Relaxed structures from a DFT study of Co on Cu's site in Cu (Fm-3m)

They can include metastable forms and reference structures, such as a clean host or a free molecule. Learned potentials proposed many of the starting structures, and made any amorphous part.

A periodic cell (CoCu107, net moment 1.8 μB), relaxed in r2SCAN:
108
Lattice="0 0 10.7273 10.7273 0 0 0 10.7273 0" pbc="T T T"
Cu 3.578 0 0
Co 7.152 0 0
Cu 10.725 0 0
Cu 1.788 1.787 0
Cu 5.362 1.789 0
Cu 8.941 1.789 0
Cu 0.001 3.576 0
Cu 3.575 3.576 0
Cu 7.152 3.574 0
Cu 1.788 5.364 0
Cu 5.364 5.364 0
Cu 8.939 5.364 0
Cu 0.001 7.151 0
Cu 3.575 7.151 0
Cu 7.152 7.153 0
Cu 1.788 8.94 0
Cu 5.362 8.938 0
Cu 8.941 8.938 0
Cu 1.788 0 1.787
Cu 5.362 0 1.789
Cu 8.941 0 1.789
Cu 0.001 1.789 1.789
Cu 3.575 1.789 1.789
Cu 7.152 1.789 1.789
Cu 1.788 3.576 1.788
Cu 5.363 3.577 1.789
Cu 8.94 3.577 1.789
Cu 0 5.364 1.788
Cu 3.576 5.364 1.788
Cu 7.152 5.364 1.787
Cu 1.788 7.151 1.788
Cu 5.363 7.15 1.789
Cu 8.94 7.15 1.789
Cu 0.001 8.939 1.789
Cu 3.575 8.939 1.789
Cu 7.152 8.938 1.789
Cu 0.001 0 3.576
Cu 3.575 0 3.576
Cu 7.152 0 3.574
Cu 1.788 1.788 3.576
Cu 5.363 1.789 3.577
Cu 8.94 1.789 3.577
Cu 0 3.576 3.576
Cu 3.576 3.576 3.576
Cu 7.152 3.576 3.576
Cu 1.788 5.364 3.576
Cu 5.364 5.364 3.576
Cu 8.939 5.364 3.576
Cu 0 7.152 3.576
Cu 3.576 7.152 3.576
Cu 7.152 7.151 3.576
Cu 1.788 8.939 3.576
Cu 5.363 8.939 3.577
Cu 8.94 8.939 3.577
Cu 1.788 0 5.364
Cu 5.364 0 5.364
Cu 8.939 0 5.364
Cu 0 1.788 5.364
Cu 3.576 1.788 5.364
Cu 7.152 1.787 5.364
Cu 1.788 3.576 5.364
Cu 5.364 3.576 5.364
Cu 8.939 3.576 5.364
Cu 0 5.364 5.364
Cu 3.576 5.364 5.364
Cu 7.152 5.364 5.364
Cu 1.788 7.151 5.364
Cu 5.364 7.151 5.364
Cu 8.939 7.151 5.364
Cu 0 8.939 5.364
Cu 3.576 8.939 5.364
Cu 7.152 8.94 5.364
Cu 0.001 0 7.151
Cu 3.575 0 7.151
Cu 7.152 0 7.153
Cu 1.788 1.788 7.151
Cu 5.363 1.789 7.15
Cu 8.94 1.789 7.15
Cu 0 3.576 7.152
Cu 3.576 3.576 7.152
Cu 7.152 3.576 7.151
Cu 1.788 5.364 7.151
Cu 5.364 5.364 7.151
Cu 8.939 5.364 7.151
Cu 0 7.152 7.152
Cu 3.576 7.152 7.152
Cu 7.152 7.151 7.151
Cu 1.788 8.939 7.151
Cu 5.363 8.939 7.15
Cu 8.94 8.939 7.15
Cu 1.788 0 8.94
Cu 5.362 0 8.938
Cu 8.941 0 8.938
Cu 0.001 1.789 8.939
Cu 3.575 1.789 8.939
Cu 7.152 1.789 8.938
Cu 1.788 3.576 8.939
Cu 5.363 3.577 8.939
Cu 8.94 3.577 8.939
Cu 0 5.364 8.939
Cu 3.576 5.364 8.939
Cu 7.152 5.364 8.94
Cu 1.788 7.151 8.939
Cu 5.363 7.15 8.939
Cu 8.94 7.15 8.939
Cu 0.001 8.939 8.939
Cu 3.575 8.939 8.939
Cu 7.152 8.938 8.938

A periodic cell (CoCu107, net moment 1.4 μB), relaxed in RPBE:
108
Lattice="0 0 11.0189 11.0189 0 0 0 11.0189 0" pbc="T T T"
Cu 0 0 0
Cu 3.673 0 0
Co 7.346 0 0
Cu 1.836 1.836 0
Cu 5.518 1.828 0
Cu 9.174 1.828 0
Cu 3.675 3.671 0
Cu 7.346 3.673 0
Cu 11.017 3.671 0
Cu 1.836 5.509 0
Cu 5.51 5.509 0
Cu 9.182 5.509 0
Cu 3.675 7.348 0
Cu 7.346 7.346 0
Cu 11.017 7.348 0
Cu 1.836 9.183 0
Cu 5.518 9.191 0
Cu 9.174 9.191 0
Cu 1.836 0 1.836
Cu 5.518 0 1.828
Cu 9.174 0 1.828
Cu 3.674 1.835 1.835
Cu 7.346 1.828 1.828
Cu 11.017 1.835 1.835
Cu 1.836 3.672 1.836
Cu 5.511 3.671 1.835
Cu 9.181 3.671 1.835
Cu -0.001 5.509 1.836
Cu 3.674 5.509 1.836
Cu 7.346 5.509 1.836
Cu 1.836 7.347 1.836
Cu 5.511 7.347 1.835
Cu 9.181 7.347 1.835
Cu 3.674 9.184 1.835
Cu 7.346 9.191 1.828
Cu 11.017 9.184 1.835
Cu 3.675 0 3.671
Cu 7.346 0 3.673
Cu 11.017 0 3.671
Cu 1.836 1.836 3.672
Cu 5.511 1.835 3.671
Cu 9.181 1.835 3.671
Cu -0.001 3.672 3.672
Cu 3.674 3.672 3.672
Cu 7.346 3.671 3.671
Cu 1.836 5.509 3.672
Cu 5.51 5.509 3.672
Cu 9.182 5.509 3.672
Cu -0.001 7.347 3.672
Cu 3.674 7.347 3.672
Cu 7.346 7.348 3.671
Cu 1.836 9.183 3.672
Cu 5.511 9.184 3.671
Cu 9.181 9.184 3.671
Cu 1.836 0 5.509
Cu 5.51 0 5.509
Cu 9.182 0 5.509
Cu -0.001 1.836 5.509
Cu 3.674 1.836 5.509
Cu 7.346 1.836 5.509
Cu 1.836 3.672 5.509
Cu 5.51 3.672 5.509
Cu 9.182 3.672 5.509
Cu -0.001 5.509 5.509
Cu 3.674 5.509 5.509
Cu 7.346 5.509 5.509
Cu 1.836 7.347 5.509
Cu 5.51 7.347 5.509
Cu 9.182 7.347 5.509
Cu -0.001 9.183 5.509
Cu 3.674 9.183 5.509
Cu 7.346 9.183 5.509
Cu 3.675 0 7.348
Cu 7.346 0 7.346
Cu 11.017 0 7.348
Cu 1.836 1.836 7.347
Cu 5.511 1.835 7.347
Cu 9.181 1.835 7.347
Cu -0.001 3.672 7.347
Cu 3.674 3.672 7.347
Cu 7.346 3.671 7.348
Cu 1.836 5.509 7.347
Cu 5.51 5.509 7.347
Cu 9.182 5.509 7.347
Cu -0.001 7.347 7.347
Cu 3.674 7.347 7.347
Cu 7.346 7.348 7.348
Cu 1.836 9.183 7.347
Cu 5.511 9.184 7.347
Cu 9.181 9.184 7.347
Cu 1.836 0 9.183
Cu 5.518 0 9.191
Cu 9.174 0 9.191
Cu 3.674 1.835 9.184
Cu 7.346 1.828 9.191
Cu 11.017 1.835 9.184
Cu 1.836 3.672 9.183
Cu 5.511 3.671 9.184
Cu 9.181 3.671 9.184
Cu -0.001 5.509 9.183
Cu 3.674 5.509 9.183
Cu 7.346 5.509 9.183
Cu 1.836 7.347 9.183
Cu 5.511 7.347 9.184
Cu 9.181 7.347 9.184
Cu 3.674 9.184 9.184
Cu 7.346 9.191 9.191
Cu 11.017 9.184 9.184

A periodic cell (CoCu107, net moment 0.9 μB), relaxed in PBEsol:
108
Lattice="0 0 10.6901 10.6901 0 0 0 10.6901 0" pbc="T T T"
Cu 0.001 0 0
Cu 3.563 0 0
Co 7.127 0 0
Cu 1.782 1.782 0
Cu 5.355 1.772 0
Cu 8.898 1.772 0
Cu 3.566 3.561 0
Cu 7.127 3.564 0
Cu 10.688 3.561 0
Cu 1.782 5.345 0
Cu 5.345 5.345 0
Cu 8.909 5.345 0
Cu 3.566 7.129 0
Cu 7.127 7.126 0
Cu 10.688 7.129 0
Cu 1.782 8.908 0
Cu 5.355 8.918 0
Cu 8.898 8.918 0
Cu 1.782 0 1.782
Cu 5.355 0 1.772
Cu 8.898 0 1.772
Cu 3.566 1.78 1.78
Cu 7.127 1.772 1.772
Cu 10.688 1.78 1.78
Cu 1.782 3.562 1.781
Cu 5.347 3.561 1.78
Cu 8.907 3.561 1.78
Cu 3.565 5.345 1.781
Cu 7.127 5.345 1.782
Cu 10.689 5.345 1.781
Cu 1.782 7.128 1.781
Cu 5.347 7.129 1.78
Cu 8.907 7.129 1.78
Cu 3.566 8.91 1.78
Cu 7.127 8.918 1.772
Cu 10.688 8.91 1.78
Cu 3.566 0 3.561
Cu 7.127 0 3.564
Cu 10.688 0 3.561
Cu 1.782 1.781 3.562
Cu 5.347 1.78 3.561
Cu 8.907 1.78 3.561
Cu 3.564 3.562 3.562
Cu 7.127 3.561 3.561
Cu 10.689 3.562 3.562
Cu 1.782 5.345 3.563
Cu 5.346 5.345 3.562
Cu 8.908 5.345 3.562
Cu 3.564 7.128 3.562
Cu 7.127 7.129 3.561
Cu 10.689 7.128 3.562
Cu 1.782 8.909 3.562
Cu 5.347 8.91 3.561
Cu 8.907 8.91 3.561
Cu 1.782 0 5.345
Cu 5.345 0 5.345
Cu 8.909 0 5.345
Cu 3.565 1.781 5.345
Cu 7.127 1.782 5.345
Cu 10.689 1.781 5.345
Cu 1.782 3.563 5.345
Cu 5.346 3.562 5.345
Cu 8.908 3.562 5.345
Cu -0.001 5.345 5.345
Cu 3.564 5.345 5.345
Cu 7.127 5.345 5.345
Cu 1.782 7.127 5.345
Cu 5.346 7.128 5.345
Cu 8.908 7.128 5.345
Cu 3.565 8.909 5.345
Cu 7.127 8.908 5.345
Cu 10.689 8.909 5.345
Cu 3.566 0 7.129
Cu 7.127 0 7.126
Cu 10.688 0 7.129
Cu 1.782 1.781 7.128
Cu 5.347 1.78 7.129
Cu 8.907 1.78 7.129
Cu 3.564 3.562 7.128
Cu 7.127 3.561 7.129
Cu 10.689 3.562 7.128
Cu 1.782 5.345 7.127
Cu 5.346 5.345 7.128
Cu 8.908 5.345 7.128
Cu 3.564 7.128 7.128
Cu 7.127 7.129 7.129
Cu 10.689 7.128 7.128
Cu 1.782 8.909 7.128
Cu 5.347 8.91 7.129
Cu 8.907 8.91 7.129
Cu 1.782 0 8.908
Cu 5.355 0 8.918
Cu 8.898 0 8.918
Cu 3.566 1.78 8.91
Cu 7.127 1.772 8.918
Cu 10.688 1.78 8.91
Cu 1.782 3.562 8.909
Cu 5.347 3.561 8.91
Cu 8.907 3.561 8.91
Cu 3.565 5.345 8.909
Cu 7.127 5.345 8.908
Cu 10.689 5.345 8.909
Cu 1.782 7.128 8.909
Cu 5.347 7.129 8.91
Cu 8.907 7.129 8.91
Cu 3.566 8.91 8.91
Cu 7.127 8.918 8.918
Cu 10.688 8.91 8.91
